Relaxed structures: Fm-3m NiSi2(111) on Fm-3m NaH(100)

7 cells of NiSi2(111) on 8 of NaH(100), with [1-21] along [011]; the film is strained by +2.2% and +1.2% in the plane and −1.0% along its normal. The learned potential PET-MAD placed the film on the substrate, for up to three pairs of terminations. DFT then relaxed up to 6 Å on each side of the interface, with the rest of the substrate held and the rest of the film rigid, and the same atoms of each slab alone.

The interface (64 H, 64 Na, 28 Ni and 56 Si atoms), relaxed in r2SCAN+rVV10:
212
Lattice="-6.7302 0 0 -3.3651 -13.4605 0 0 0 43.2" pbc="T T F"
H -6.732 -13.457 6.713
H -3.367 -13.457 6.713
Na -8.41 -11.778 6.734
Na -5.045 -11.778 6.734
H -6.732 -10.091 6.713
H -3.367 -10.091 6.713
Na -8.41 -8.413 6.734
Na -5.045 -8.413 6.734
H -6.732 -6.726 6.713
H -3.367 -6.726 6.713
Na -5.045 -5.048 6.734
Na -1.68 -5.048 6.734
H -6.732 -3.361 6.713
H -3.367 -3.361 6.713
Na -5.045 -1.682 6.734
Na -1.68 -1.682 6.734
Na -10.085 -13.454 9.103
Na -6.72 -13.454 9.103
H -8.41 -11.771 9.109
H -5.045 -11.771 9.109
Na -6.72 -10.089 9.103
Na -3.355 -10.089 9.103
H -8.41 -8.406 9.109
H -5.045 -8.406 9.109
Na -6.72 -6.723 9.103
Na -3.355 -6.723 9.103
H -5.045 -5.041 9.109
H -1.68 -5.041 9.109
Na -6.72 -3.358 9.103
Na -3.355 -3.358 9.103
H -5.045 -1.676 9.109
H -1.68 -1.676 9.109
Na -8.413 -11.778 11.477
Na -5.048 -11.778 11.477
H -6.73 -10.095 11.477
H -3.365 -10.095 11.477
Na -8.413 -8.413 11.477
Na -5.048 -8.413 11.477
H -6.73 -6.73 11.477
H -3.365 -6.73 11.477
Na -5.048 -5.048 11.477
Na -1.683 -5.048 11.477
H -6.73 -3.365 11.477
H -3.365 -3.365 11.477
Na -5.048 -1.683 11.477
Na -1.683 -1.683 11.477
H -3.365 0 11.477
H 0 0 11.477
H -8.413 -11.778 13.857
H -5.048 -11.778 13.857
Na -6.73 -10.095 13.857
Na -3.365 -10.095 13.857
H -8.413 -8.413 13.857
H -5.048 -8.413 13.857
Na -6.73 -6.73 13.857
Na -3.365 -6.73 13.857
H -5.048 -5.048 13.857
H -1.683 -5.048 13.857
Na -6.73 -3.365 13.857
Na -3.365 -3.365 13.857
H -5.048 -1.683 13.857
H -1.683 -1.683 13.857
Na -3.365 0 13.857
Na 0 0 13.857
Na -8.413 -11.778 16.236
Na -5.048 -11.778 16.236
H -6.73 -10.095 16.236
H -3.365 -10.095 16.236
Na -8.413 -8.413 16.236
Na -5.048 -8.413 16.236
H -6.73 -6.73 16.236
H -3.365 -6.73 16.236
Na -5.048 -5.048 16.236
Na -1.683 -5.048 16.236
H -6.73 -3.365 16.236
H -3.365 -3.365 16.236
Na -5.048 -1.683 16.236
Na -1.683 -1.683 16.236
H -3.365 0 16.236
H 0 0 16.236
H -8.413 -11.778 18.616
H -5.048 -11.778 18.616
Na -6.73 -10.095 18.616
Na -3.365 -10.095 18.616
H -8.413 -8.413 18.616
H -5.048 -8.413 18.616
Na -6.73 -6.73 18.616
Na -3.365 -6.73 18.616
H -5.048 -5.048 18.616
H -1.683 -5.048 18.616
Na -6.73 -3.365 18.616
Na -3.365 -3.365 18.616
H -5.048 -1.683 18.616
H -1.683 -1.683 18.616
Na -3.365 0 18.616
Na 0 0 18.616
Na -8.398 -11.726 20.917
H -6.739 -10.063 20.939
H -3.376 -10.133 20.937
Na -5.033 -8.469 20.917
H -6.813 -13.429 21.027
Na -5.07 -11.756 20.997
Na -8.435 -8.44 20.996
H -3.448 -6.767 21.024
Na -5.023 -5.069 20.951
Na -1.719 -5.061 20.997
H -3.448 -3.368 21.008
Na -5.023 -1.667 20.951
Na -1.72 -1.673 20.998
H -10.005 -13.451 21.116
H -6.64 -6.744 21.116
H -6.642 -3.368 21.087
H -5.157 -11.571 23.134
H -8.526 -8.636 23.129
H -1.768 -5.09 23.123
H -1.765 -1.651 23.125
Na -6.909 -3.363 23.519
Na -3.364 -10.267 23.649
Na -6.91 -6.614 23.59
Na -0.177 -0.116 23.586
Na -6.532 -13.348 23.7
Na -6.734 -9.937 23.653
Na -3.164 -6.859 23.7
Na -3.184 -3.373 23.715
H -4.963 -5.268 24.294
H -4.971 -1.51 24.289
H -8.258 -11.427 24.394
H -4.888 -8.797 24.404
Si -4.816 -5.286 25.942
Si -4.818 -1.49 25.939
Si -8.195 -11.147 25.994
Si -4.829 -9.09 25.998
Si -1.419 -3.389 26.05
Si -4.808 -12.983 26.056
Si -8.171 -7.257 26.053
Ni -7.071 -13.05 26.745
Ni -3.7 -11.016 26.734
Ni -7.065 -9.22 26.734
Ni -3.702 -7.185 26.748
Ni -3.711 -3.387 26.709
Ni -7.027 -5.327 26.78
Ni -7.029 -1.447 26.781
Si -9.31 -12.978 27.408
Si -5.932 -11.123 27.408
Si -2.566 -9.112 27.408
Si -5.944 -7.257 27.407
Si -2.538 -5.288 27.421
Si -5.932 -3.386 27.417
Si -2.539 -1.485 27.422
Si -7.033 -13.016 29.016
Si -3.664 -11.053 29.012
Si -7.029 -9.17 29.012
Si -3.667 -7.207 29.018
Si -7.029 -5.303 29.043
Si -3.672 -3.38 28.99
Si -7.029 -1.457 29.043
Ni -9.27 -12.977 29.77
Ni -5.9 -11.095 29.774
Ni -2.535 -9.127 29.774
Ni -5.905 -7.244 29.77
Ni -2.535 -5.289 29.78
Ni -5.9 -3.381 29.78
Ni -2.535 -1.472 29.78
Si -4.77 -13.005 30.515
Si -8.137 -11.065 30.513
Si -4.772 -9.161 30.512
Si -8.136 -7.219 30.514
Si -4.772 -5.309 30.516
Si -1.401 -3.382 30.524
Si -4.772 -1.455 30.516
Si -9.236 -12.992 32.103
Si -5.871 -11.069 32.103
Si -2.506 -9.146 32.103
Si -5.871 -7.223 32.103
Si -2.506 -5.3 32.103
Si -5.871 -3.377 32.103
Si -2.506 -1.454 32.103
Ni -4.743 -12.991 32.827
Ni -8.108 -11.068 32.827
Ni -4.743 -9.145 32.827
Ni -8.108 -7.222 32.827
Ni -4.743 -5.299 32.827
Ni -1.377 -3.377 32.827
Ni -4.743 -1.454 32.827
Si -6.98 -12.99 33.594
Si -3.615 -11.067 33.594
Si -6.98 -9.144 33.594
Si -3.615 -7.221 33.594
Si -6.98 -5.298 33.594
Si -3.615 -3.375 33.594
Si -6.98 -1.452 33.594
Si -4.749 -12.993 35.189
Si -8.114 -11.07 35.189
Si -4.749 -9.147 35.189
Si -8.114 -7.224 35.189
Si -4.749 -5.301 35.189
Si -1.384 -3.379 35.189
Si -4.749 -1.456 35.189
Ni -6.987 -12.994 35.878
Ni -3.622 -11.071 35.878
Ni -6.987 -9.148 35.878
Ni -3.622 -7.225 35.878
Ni -6.987 -5.302 35.878
Ni -3.622 -3.379 35.878
Ni -6.987 -1.456 35.878
Si -9.224 -12.991 36.616
Si -5.859 -11.068 36.616
Si -2.494 -9.145 36.616
Si -5.859 -7.222 36.616
Si -2.494 -5.299 36.616
Si -5.859 -3.376 36.616
Si -2.494 -1.453 36.616

The strained slab of Fm-3m NiSi2(111) alone (28 Ni and 56 Si atoms), relaxed in r2SCAN+rVV10:
84
Lattice="-6.7302 0 0 -3.3651 -13.4605 0 0 0 24" pbc="T T F"
Si -4.827 -13.011 6.722
Si -8.192 -11.088 6.722
Si -4.827 -9.165 6.722
Si -8.192 -7.242 6.722
Si -4.827 -5.319 6.722
Si -1.462 -3.396 6.722
Si -4.827 -1.473 6.722
Ni -7.073 -13.01 7.426
Ni -3.708 -11.087 7.426
Ni -7.073 -9.164 7.426
Ni -3.708 -7.241 7.426
Ni -7.073 -5.318 7.426
Ni -3.708 -3.396 7.426
Ni -7.073 -1.473 7.426
Si -9.312 -13.01 8.1
Si -5.947 -11.087 8.1
Si -2.581 -9.164 8.1
Si -5.946 -7.241 8.1
Si -2.581 -5.318 8.1
Si -5.946 -3.395 8.1
Si -2.581 -1.472 8.1
Si -7.064 -13.006 9.7
Si -3.699 -11.083 9.701
Si -7.064 -9.16 9.7
Si -3.699 -7.237 9.7
Si -7.064 -5.315 9.7
Si -3.699 -3.392 9.7
Si -7.064 -1.469 9.7
Ni -9.301 -13.007 10.458
Ni -5.936 -11.084 10.458
Ni -2.571 -9.161 10.458
Ni -5.936 -7.238 10.458
Ni -2.571 -5.315 10.458
Ni -5.936 -3.393 10.458
Ni -2.571 -1.47 10.458
Si -4.806 -13.009 11.212
Si -8.171 -11.086 11.212
Si -4.806 -9.163 11.212
Si -8.171 -7.24 11.212
Si -4.806 -5.317 11.212
Si -1.441 -3.394 11.212
Si -4.806 -1.471 11.212
Si -9.285 -13.007 12.793
Si -5.92 -11.084 12.793
Si -2.554 -9.161 12.793
Si -5.919 -7.238 12.793
Si -2.554 -5.315 12.793
Si -5.92 -3.392 12.793
Si -2.554 -1.469 12.793
Ni -4.791 -13.006 13.517
Ni -8.156 -11.083 13.517
Ni -4.791 -9.16 13.517
Ni -8.156 -7.237 13.517
Ni -4.791 -5.314 13.517
Ni -1.426 -3.391 13.517
Ni -4.791 -1.468 13.517
Si -7.029 -13.005 14.285
Si -3.664 -11.082 14.285
Si -7.029 -9.159 14.285
Si -3.664 -7.236 14.285
Si -7.029 -5.313 14.285
Si -3.664 -3.39 14.285
Si -7.029 -1.467 14.285
Si -4.798 -13.008 15.879
Si -8.163 -11.085 15.879
Si -4.798 -9.162 15.879
Si -8.163 -7.239 15.879
Si -4.798 -5.316 15.879
Si -1.433 -3.394 15.879
Si -4.798 -1.47 15.879
Ni -7.035 -13.009 16.568
Ni -3.67 -11.086 16.568
Ni -7.035 -9.163 16.568
Ni -3.67 -7.24 16.568
Ni -7.035 -5.317 16.568
Ni -3.67 -3.394 16.568
Ni -7.035 -1.471 16.568
Si -9.273 -13.006 17.307
Si -5.907 -11.083 17.307
Si -2.542 -9.16 17.307
Si -5.907 -7.237 17.307
Si -2.542 -5.314 17.307
Si -5.908 -3.391 17.307
Si -2.542 -1.468 17.307
